Relaxed structures: P-3m1 HfS2(0001) on P-62m CaAgAs(0001)

8 cells of HfS2(0001) on 2 of CaAgAs(0001), with [11-20] along [2-1-10]; the film is strained by −1.1% and −1.1% in the plane and +0.8% along its normal. The learned potential PET-MAD placed the film on the substrate, for up to three pairs of terminations. DFT then relaxed up to 6 Å on each side of the interface, with the rest of the substrate held and the rest of the film rigid, and the same atoms of each slab alone.

The interface (36 Ag, 36 As, 36 Ca, 32 Hf and 64 S atoms), relaxed in r2SCAN+rVV10:
204
Lattice="-3.5902 6.2184 0 -10.7706 -6.2184 0 0 0 61.44" pbc="T T F"
As -14.301 -0.1 6.521
Ca -11.475 0.135 6.932
Ca -1.375 2.375 6.941
Ca -5.15 3.79 6.931
As -10.74 -2.059 8.724
As -3.619 2.053 8.725
Ag -9.848 -4.669 8.843
As -7.163 -4.124 8.806
As -3.618 -2.079 8.808
Ag -13.475 -1.53 8.797
Ag -6.241 -1.631 8.906
Ag -1.806 -0.023 8.851
Ag -9.01 0.036 8.998
Ag -6.297 1.601 8.997
Ca -8.676 -2.614 10.906
Ca -11.415 0.011 10.95
As -7.157 -0.042 10.869
Ca -4.171 -0.016 10.908
As -0.014 0.021 10.948
Ca -8.669 2.573 10.947
Ca -1.507 2.605 10.919
Ca -5.076 3.668 10.949
Ag -9.875 -4.667 13.049
As -7.18 -4.146 13.049
As -10.771 -2.073 13.049
As -3.59 -2.073 13.049
Ag -6.284 -1.552 13.049
Ag -8.972 0 13.049
Ag -1.792 0 13.049
Ag -6.284 1.552 13.049
As -3.59 2.073 13.049
Ag -2.694 4.667 13.049
Ca -8.666 -2.573 15.181
Ca -11.389 0 15.181
As -7.18 0 15.181
Ca -4.209 0 15.181
As 0 0 15.181
Ca -8.666 2.573 15.181
Ca -1.486 2.573 15.181
Ca -5.076 3.645 15.181
Ag -9.875 -4.667 17.313
As -7.18 -4.146 17.313
As -10.771 -2.073 17.313
As -3.59 -2.073 17.313
Ag -6.284 -1.552 17.313
Ag -8.972 0 17.313
Ag -1.792 0 17.313
Ag -6.284 1.552 17.313
As -3.59 2.073 17.313
Ag -2.694 4.667 17.313
Ca -8.666 -2.573 19.445
Ca -11.389 0 19.445
As -7.18 0 19.445
Ca -4.209 0 19.445
As 0 0 19.445
Ca -8.666 2.573 19.445
Ca -1.486 2.573 19.445
Ca -5.076 3.645 19.445
Ag -9.875 -4.667 21.577
As -7.18 -4.146 21.577
As -10.771 -2.073 21.577
As -3.59 -2.073 21.577
Ag -6.284 -1.552 21.577
Ag -8.972 0 21.577
Ag -1.792 0 21.577
Ag -6.284 1.552 21.577
As -3.59 2.073 21.577
Ag -2.694 4.667 21.577
Ca -8.666 -2.573 23.709
Ca -11.389 0 23.709
As -7.18 0 23.709
Ca -4.209 0 23.709
As 0 0 23.709
Ca -8.666 2.573 23.709
Ca -1.486 2.573 23.709
Ca -5.076 3.645 23.709
Ag -9.875 -4.667 25.842
As -7.18 -4.146 25.842
As -10.771 -2.073 25.842
As -3.59 -2.073 25.842
Ag -6.284 -1.552 25.842
Ag -8.972 0 25.842
Ag -1.792 0 25.842
Ag -6.284 1.552 25.842
As -3.59 2.073 25.842
Ag -2.694 4.667 25.842
Ca -12.254 -3.643 27.961
Ca -8.688 -2.562 27.983
Ca -11.413 -0.029 27.985
As -7.194 0.02 28.015
Ca -4.224 0.025 28.001
Ca -8.652 2.552 28.006
Ca -5.05 3.653 27.991
As -3.583 6.198 27.966
Ag -9.915 -4.64 29.927
Ag -6.249 -1.67 29.948
Ag -1.8 0.036 29.921
Ag -13.426 -1.59 30.02
As -3.514 2.12 30.042
As -7.259 -4.173 30.081
As -10.83 -2.11 30.065
As -3.568 -2.017 30.14
Ag -9.184 -0.048 30.072
Ag -6.12 1.771 30.137
As -7.14 -0.029 31.689
Ca -8.701 2.45 32.036
Ca -8.849 -2.532 32.138
Ca -4.083 0.229 32.133
S -10.772 -3.767 34.135
S -12.573 -0.673 34.155
S -1.893 -0.699 34.165
S -3.677 2.384 34.184
S -7.141 -3.742 34.256
S -8.942 -0.633 34.329
S -5.451 -0.705 34.388
S -7.187 2.415 34.375
Hf -1.817 1.399 35.64
Hf -3.61 4.507 35.608
Hf -9.022 -4.855 35.664
Hf -10.823 -1.712 35.681
Hf -3.596 -1.704 35.826
Hf -7.225 -1.717 35.906
Hf -8.999 1.386 35.88
Hf -5.38 1.398 35.854
S -10.822 -5.883 37.085
S -12.628 -2.764 37.094
S -9.077 -2.813 37.174
S -10.873 0.331 37.179
S -3.547 0.383 37.219
S -5.357 3.5 37.205
S -5.415 -2.761 37.29
S -7.211 0.361 37.302
S -10.817 -3.802 40.197
S -7.227 -3.802 40.197
S -12.612 -0.693 40.197
S -9.022 -0.693 40.197
S -5.432 -0.693 40.197
S -1.842 -0.693 40.197
S -7.227 2.416 40.197
S -3.637 2.416 40.197
Hf -9.02 -4.836 41.652
Hf -10.815 -1.727 41.652
Hf -7.225 -1.727 41.652
Hf -3.635 -1.727 41.652
Hf -9.02 1.383 41.652
Hf -5.43 1.383 41.652
Hf -1.839 1.383 41.652
Hf -3.635 4.492 41.652
S -10.816 -5.872 43.107
S -12.611 -2.763 43.107
S -9.021 -2.763 43.107
S -5.431 -2.763 43.107
S -10.816 0.346 43.107
S -7.226 0.347 43.107
S -3.636 0.346 43.107
S -5.431 3.456 43.107
S -10.817 -3.802 46.13
S -7.227 -3.802 46.13
S -12.612 -0.693 46.13
S -9.022 -0.693 46.13
S -5.432 -0.693 46.13
S -1.842 -0.693 46.13
S -7.227 2.416 46.13
S -3.637 2.416 46.13
Hf -9.02 -4.836 47.585
Hf -10.815 -1.727 47.585
Hf -7.225 -1.727 47.585
Hf -3.635 -1.727 47.585
Hf -9.02 1.383 47.585
Hf -5.43 1.383 47.585
Hf -1.839 1.383 47.585
Hf -3.635 4.492 47.585
S -10.816 -5.872 49.04
S -12.611 -2.763 49.04
S -9.021 -2.763 49.04
S -5.431 -2.763 49.04
S -10.816 0.346 49.04
S -7.226 0.347 49.04
S -3.636 0.346 49.04
S -5.431 3.456 49.04
S -10.82 -3.799 52.049
S -7.23 -3.799 52.049
S -12.615 -0.69 52.049
S -9.025 -0.69 52.049
S -5.435 -0.69 52.049
S -1.844 -0.69 52.049
S -7.23 2.419 52.049
S -3.639 2.419 52.049
Hf -9.024 -4.839 53.502
Hf -10.819 -1.73 53.502
Hf -7.229 -1.73 53.502
Hf -3.639 -1.73 53.502
Hf -9.024 1.38 53.502
Hf -5.434 1.38 53.502
Hf -1.844 1.38 53.502
Hf -3.639 4.489 53.502
S -10.817 -5.87 54.957
S -12.612 -2.761 54.957
S -9.022 -2.761 54.957
S -5.432 -2.761 54.957
S -10.817 0.348 54.957
S -7.227 0.348 54.957
S -3.637 0.348 54.957
S -5.432 3.457 54.957

The strained slab of P-3m1 HfS2(0001) alone (32 Hf and 64 S atoms), relaxed in r2SCAN+rVV10:
96
Lattice="-3.5902 6.2184 0 -10.7706 -6.2184 0 0 0 34.56" pbc="T T F"
S -10.803 -3.798 6.958
S -7.213 -3.798 6.958
S -12.598 -0.688 6.958
S -9.008 -0.688 6.958
S -5.418 -0.688 6.958
S -1.827 -0.688 6.958
S -7.213 2.421 6.958
S -3.622 2.421 6.958
Hf -9.006 -4.833 8.413
Hf -10.801 -1.724 8.413
Hf -7.211 -1.724 8.413
Hf -3.621 -1.724 8.413
Hf -9.006 1.385 8.413
Hf -5.416 1.385 8.413
Hf -1.826 1.385 8.413
Hf -3.621 4.494 8.413
S -10.802 -5.868 9.865
S -12.597 -2.759 9.865
S -9.007 -2.759 9.865
S -5.417 -2.759 9.865
S -10.802 0.35 9.865
S -7.212 0.35 9.865
S -3.622 0.35 9.865
S -5.417 3.459 9.865
S -10.801 -3.791 12.842
S -7.211 -3.791 12.842
S -12.596 -0.682 12.842
S -9.006 -0.682 12.842
S -5.416 -0.682 12.842
S -1.826 -0.682 12.842
S -7.211 2.427 12.842
S -3.621 2.427 12.842
Hf -9.004 -4.825 14.297
Hf -10.799 -1.716 14.297
Hf -7.209 -1.716 14.297
Hf -3.618 -1.716 14.297
Hf -9.004 1.393 14.297
Hf -5.413 1.393 14.297
Hf -1.823 1.393 14.297
Hf -3.618 4.503 14.297
S -10.8 -5.861 15.751
S -12.595 -2.752 15.751
S -9.005 -2.752 15.751
S -5.415 -2.752 15.751
S -10.8 0.357 15.751
S -7.21 0.357 15.751
S -3.619 0.357 15.751
S -5.415 3.467 15.751
S -10.801 -3.791 18.775
S -7.211 -3.791 18.775
S -12.596 -0.682 18.775
S -9.006 -0.682 18.775
S -5.416 -0.682 18.775
S -1.826 -0.682 18.775
S -7.211 2.427 18.775
S -3.621 2.427 18.775
Hf -9.004 -4.825 20.23
Hf -10.799 -1.716 20.23
Hf -7.209 -1.716 20.23
Hf -3.618 -1.716 20.23
Hf -9.004 1.393 20.23
Hf -5.413 1.393 20.23
Hf -1.823 1.393 20.23
Hf -3.618 4.503 20.23
S -10.8 -5.861 21.684
S -12.595 -2.752 21.684
S -9.005 -2.752 21.684
S -5.415 -2.752 21.684
S -10.8 0.357 21.684
S -7.21 0.357 21.684
S -3.619 0.357 21.684
S -5.415 3.467 21.684
S -10.804 -3.789 24.694
S -7.213 -3.788 24.694
S -12.599 -0.679 24.694
S -9.008 -0.679 24.694
S -5.418 -0.679 24.694
S -1.828 -0.679 24.694
S -7.213 2.43 24.694
S -3.623 2.43 24.694
Hf -9.008 -4.828 26.147
Hf -10.803 -1.719 26.147
Hf -7.213 -1.719 26.147
Hf -3.622 -1.719 26.147
Hf -9.008 1.391 26.147
Hf -5.418 1.391 26.147
Hf -1.827 1.391 26.147
Hf -3.622 4.5 26.147
S -10.801 -5.859 27.602
S -12.596 -2.75 27.602
S -9.006 -2.75 27.602
S -5.416 -2.75 27.602
S -10.801 0.359 27.602
S -7.211 0.359 27.602
S -3.621 0.359 27.602
S -5.416 3.468 27.602
